Relaxed structures: Cmcm SnSe(010) on Fd-3m Si(110)

6 cells of SnSe(010) on 5 of Si(110), with [10-2] along [1-11]; the film is strained by +1.0% and −4.4% in the plane and +0.9% along its normal. The learned potential PET-MAD placed the film on the substrate, for up to three pairs of terminations. DFT then relaxed up to 6 Å on each side of the interface, with the rest of the substrate held and the rest of the film rigid, and the same atoms of each slab alone.

The interface (10 H, 48 Se, 120 Si and 48 Sn atoms), relaxed in r2SCAN+rVV10:
226
Lattice="-7.6806 5.431 0 -3.8403 -10.862 0 0 0 60.48" pbc="T T F"
H -3.832 -8.639 7.107
H -9.589 -6.282 7.107
H -5.749 -6.282 7.107
H -7.672 -3.208 7.107
H -3.832 -3.208 7.107
H -9.589 -0.851 7.107
H -5.749 -0.851 7.107
H -1.909 -0.851 7.107
H -7.672 2.223 7.107
H -3.832 2.223 7.107
Si -3.832 -9.507 8.323
Si -9.593 -5.411 8.322
Si -5.753 -5.411 8.322
Si -1.913 -5.411 8.322
Si -7.672 -4.076 8.323
Si -3.832 -4.076 8.323
Si -5.753 0.02 8.322
Si -1.913 0.02 8.322
Si -7.672 1.355 8.323
Si -3.832 1.355 8.323
Si -7.675 -8.139 10.223
Si -3.834 -8.139 10.223
Si -9.594 -6.785 10.222
Si -5.754 -6.785 10.222
Si -7.675 -2.708 10.223
Si -3.834 -2.708 10.223
Si -9.594 -1.354 10.222
Si -5.754 -1.354 10.222
Si -1.913 -1.354 10.222
Si -7.675 2.723 10.223
Si -3.836 -9.503 12.135
Si -9.598 -5.427 12.137
Si -5.758 -5.427 12.137
Si -1.918 -5.427 12.137
Si -7.677 -4.072 12.135
Si -3.836 -4.072 12.135
Si -5.758 0.004 12.137
Si -1.918 0.004 12.137
Si -7.677 1.359 12.135
Si -3.836 1.359 12.135
Si -3.84 -8.147 14.05
Si -5.76 -6.789 14.05
Si -7.681 -2.716 14.05
Si -3.84 -2.716 14.05
Si -9.601 -1.358 14.05
Si -5.76 -1.358 14.05
Si -1.92 -1.358 14.05
Si -7.681 2.716 14.05
Si -3.84 2.716 14.05
Si -5.76 4.073 14.05
Si -3.84 -9.504 15.97
Si -9.601 -5.431 15.97
Si -5.76 -5.431 15.97
Si -1.92 -5.431 15.97
Si -7.681 -4.073 15.97
Si -3.84 -4.073 15.97
Si -5.76 0 15.97
Si -1.92 0 15.97
Si -7.681 1.358 15.97
Si -3.84 1.358 15.97
Si -3.84 -8.147 17.89
Si -5.76 -6.789 17.89
Si -7.681 -2.716 17.89
Si -3.84 -2.716 17.89
Si -9.601 -1.358 17.89
Si -5.76 -1.358 17.89
Si -1.92 -1.358 17.89
Si -7.681 2.716 17.89
Si -3.84 2.715 17.89
Si -5.76 4.073 17.89
Si -3.84 -9.504 19.81
Si -9.601 -5.431 19.81
Si -5.76 -5.431 19.81
Si -1.92 -5.431 19.81
Si -7.681 -4.073 19.81
Si -3.84 -4.073 19.81
Si -5.76 0 19.81
Si -1.92 0 19.81
Si -7.681 1.358 19.81
Si -3.84 1.358 19.81
Si -3.84 -8.147 21.731
Si -5.76 -6.789 21.731
Si -7.681 -2.716 21.731
Si -3.84 -2.716 21.731
Si -9.601 -1.358 21.731
Si -5.76 -1.358 21.731
Si -1.92 -1.358 21.731
Si -7.681 2.716 21.731
Si -3.84 2.715 21.731
Si -5.76 4.073 21.731
Si -3.84 -9.504 23.651
Si -9.601 -5.431 23.651
Si -5.76 -5.431 23.651
Si -1.92 -5.431 23.651
Si -7.681 -4.073 23.651
Si -3.84 -4.073 23.651
Si -5.76 0 23.651
Si -1.92 0 23.651
Si -7.681 1.358 23.651
Si -3.84 1.358 23.651
Si -7.674 -8.122 25.538
Si -1.919 -1.387 25.538
Si -3.825 -8.189 25.599
Si -9.6 -6.786 25.593
Si -5.735 -6.812 25.552
Si -7.681 -2.716 25.59
Si -3.859 -2.695 25.554
Si -9.604 -1.361 25.578
Si -5.773 -1.324 25.598
Si -7.675 2.708 25.593
Si -1.955 -0.053 27.449
Si -3.791 1.399 27.448
Si -3.839 -9.608 27.504
Si -5.736 -5.455 27.46
Si -1.92 -5.389 27.474
Si -7.671 -4.133 27.484
Si -3.853 -4.046 27.466
Si -5.757 0.107 27.498
Si -9.572 -5.508 27.578
Si -7.708 1.424 27.576
Si -7.655 -2.679 29.317
Si -9.64 -1.44 29.28
Si -3.833 -8.26 29.401
Si -7.59 -8.167 29.404
Si -5.633 -6.773 29.408
Si -3.941 -2.734 29.432
Si -5.785 -1.295 29.357
Si -1.992 -1.345 29.415
Si -7.706 2.77 29.541
Si -5.723 4.005 29.544
Sn -4.756 -4.768 31.055
Sn -2.847 0.68 31.071
Se -2.112 -5.825 31.344
Se -7.405 -3.626 31.438
Sn -6.384 -0.857 32.026
Sn -3.171 -8.559 32.077
Sn -8.88 -6.334 32.141
Sn -8.448 2.361 32.198
Se -5.845 -8.043 32.513
Se -3.805 -1.365 32.596
Se -5.802 1.815 32.704
Se -7.696 5.033 32.663
Se -4.736 -4.806 33.743
Se -7.592 -0.819 34.668
Sn -5.791 -7.257 35.106
Se -10.579 -3.028 35.144
Se -1.32 -2.9 35.227
Sn -3.726 -1.699 35.321
Se -8.53 -6.541 35.367
Sn -2.431 -5.35 35.424
Sn -7.533 5.241 35.437
Sn -5.403 1.735 35.514
Sn -7.938 -3.264 35.607
Se -2.747 0.806 35.599
Sn -4.945 -9.449 38.422
Sn -6.865 -5.828 38.422
Sn -3.025 -4.018 38.422
Sn -8.785 -2.208 38.422
Sn -4.945 -0.397 38.422
Sn -6.865 3.223 38.422
Se -3.98 -6.731 38.724
Se -9.74 -4.921 38.724
Se -5.9 -3.11 38.724
Se -2.059 -1.3 38.724
Se -7.82 0.51 38.724
Se -3.98 2.321 38.724
Se -4.936 -9.447 41.145
Se -6.856 -5.826 41.145
Se -3.016 -4.016 41.145
Se -8.776 -2.205 41.145
Se -4.936 -0.395 41.145
Se -6.856 3.226 41.145
Sn -3.976 -6.737 41.448
Sn -9.736 -4.927 41.448
Sn -5.896 -3.116 41.448
Sn -2.056 -1.306 41.448
Sn -7.816 0.504 41.448
Sn -3.976 2.315 41.448
Sn -3.025 -8.544 44.346
Sn -8.785 -6.734 44.346
Sn -4.945 -4.923 44.346
Sn -1.105 -3.113 44.346
Sn -6.865 -1.303 44.346
Sn -3.025 0.508 44.346
Se -5.9 -7.636 44.648
Se -2.06 -5.826 44.648
Se -7.82 -4.015 44.648
Se -3.98 -2.205 44.648
Se -0.139 -0.395 44.648
Se -5.9 1.416 44.648
Se -8.776 -6.731 47.068
Se -4.936 -4.921 47.068
Se -10.696 -3.111 47.068
Se -6.856 -1.3 47.068
Se -3.016 0.51 47.068
Se -8.776 2.32 47.068
Sn -5.896 -7.642 47.372
Sn -7.816 -4.022 47.372
Sn -3.976 -2.211 47.372
Sn -9.736 -0.401 47.372
Sn -5.896 1.409 47.372
Sn -7.816 5.03 47.372
Sn -5.25 -9.568 50.27
Sn -7.17 -5.948 50.27
Sn -3.33 -4.137 50.27
Sn -9.09 -2.327 50.27
Sn -5.25 -0.517 50.27
Sn -7.17 3.104 50.27
Se -4.028 -6.844 50.627
Se -9.788 -5.034 50.627
Se -5.948 -3.223 50.627
Se -2.107 -1.413 50.627
Se -7.868 0.397 50.627
Se -4.028 2.208 50.627
Se -4.973 -9.552 52.988
Se -6.893 -5.932 52.988
Se -3.053 -4.121 52.988
Se -8.813 -2.311 52.988
Se -4.973 -0.5 52.988
Se -6.893 3.12 52.988
Sn -4.258 -6.837 53.347
Sn -10.019 -5.027 53.347
Sn -6.178 -3.217 53.347
Sn -2.338 -1.406 53.347
Sn -8.098 0.404 53.347
Sn -4.258 2.215 53.347

The strained slab of Cmcm SnSe(010) alone (48 Se and 48 Sn atoms), relaxed in r2SCAN+rVV10:
96
Lattice="-7.6806 5.431 0 -3.8403 -10.862 0 0 0 34.56" pbc="T T F"
Sn -3.223 -8.873 6.833
Sn -8.985 -7.062 6.834
Sn -5.142 -5.25 6.832
Sn -1.302 -3.441 6.834
Sn -7.063 -1.631 6.833
Sn -3.224 0.181 6.833
Se -5.863 -7.966 7.185
Se -7.784 -4.346 7.187
Se -3.944 -2.536 7.186
Se -9.704 -0.727 7.187
Se -5.864 1.084 7.186
Se -7.786 4.705 7.187
Se -8.761 -7.066 9.556
Se -4.922 -5.256 9.554
Se -10.683 -3.445 9.555
Se -6.842 -1.635 9.555
Se -3.001 0.175 9.555
Se -8.761 1.985 9.557
Sn -6.142 -7.981 9.903
Sn -2.3 -6.17 9.904
Sn -8.062 -4.361 9.904
Sn -4.22 -2.55 9.903
Sn -0.38 -0.74 9.903
Sn -6.141 1.071 9.902
Sn -4.889 -9.646 12.803
Sn -6.809 -6.025 12.803
Sn -2.969 -4.215 12.803
Sn -8.729 -2.404 12.803
Sn -4.889 -0.594 12.803
Sn -6.809 3.027 12.803
Se -3.924 -6.928 13.106
Se -9.684 -5.117 13.106
Se -5.844 -3.307 13.106
Se -2.003 -1.497 13.106
Se -7.764 0.314 13.106
Se -3.924 2.124 13.106
Se -4.88 -9.643 15.526
Se -6.8 -6.023 15.526
Se -2.96 -4.212 15.526
Se -8.72 -2.402 15.526
Se -4.88 -0.592 15.526
Se -6.8 3.029 15.526
Sn -3.92 -6.934 15.829
Sn -9.68 -5.123 15.829
Sn -5.84 -3.313 15.829
Sn -2 -1.503 15.829
Sn -7.76 0.308 15.829
Sn -3.92 2.118 15.829
Sn -8.729 -6.93 18.727
Sn -4.889 -5.12 18.727
Sn -10.65 -3.31 18.727
Sn -6.809 -1.499 18.727
Sn -2.969 0.311 18.727
Sn -8.729 2.121 18.727
Se -5.844 -7.833 19.029
Se -7.764 -4.212 19.029
Se -3.924 -2.402 19.029
Se -9.684 -0.591 19.029
Se -5.844 1.219 19.029
Se -7.764 4.84 19.029
Se -8.72 -6.928 21.45
Se -4.88 -5.118 21.45
Se -10.64 -3.307 21.45
Se -6.8 -1.497 21.45
Se -2.96 0.313 21.45
Se -8.72 2.124 21.45
Sn -5.84 -7.839 21.753
Sn -7.76 -4.218 21.753
Sn -3.92 -2.408 21.753
Sn -9.68 -0.598 21.753
Sn -5.84 1.213 21.753
Sn -7.76 4.833 21.753
Sn -5.194 -9.765 24.651
Sn -7.114 -6.144 24.651
Sn -3.274 -4.334 24.651
Sn -9.034 -2.524 24.651
Sn -5.194 -0.713 24.651
Sn -7.114 2.908 24.651
Se -3.972 -7.04 25.008
Se -9.732 -5.23 25.008
Se -5.892 -3.42 25.008
Se -2.051 -1.609 25.008
Se -7.812 0.201 25.008
Se -3.972 2.011 25.008
Se -4.917 -9.749 27.369
Se -6.837 -6.128 27.369
Se -2.997 -4.318 27.369
Se -8.757 -2.507 27.369
Se -4.917 -0.697 27.369
Se -6.837 2.924 27.369
Sn -4.202 -7.034 27.728
Sn -9.963 -5.224 27.728
Sn -6.122 -3.413 27.728
Sn -2.282 -1.603 27.728
Sn -8.043 0.207 27.728
Sn -4.202 2.018 27.728
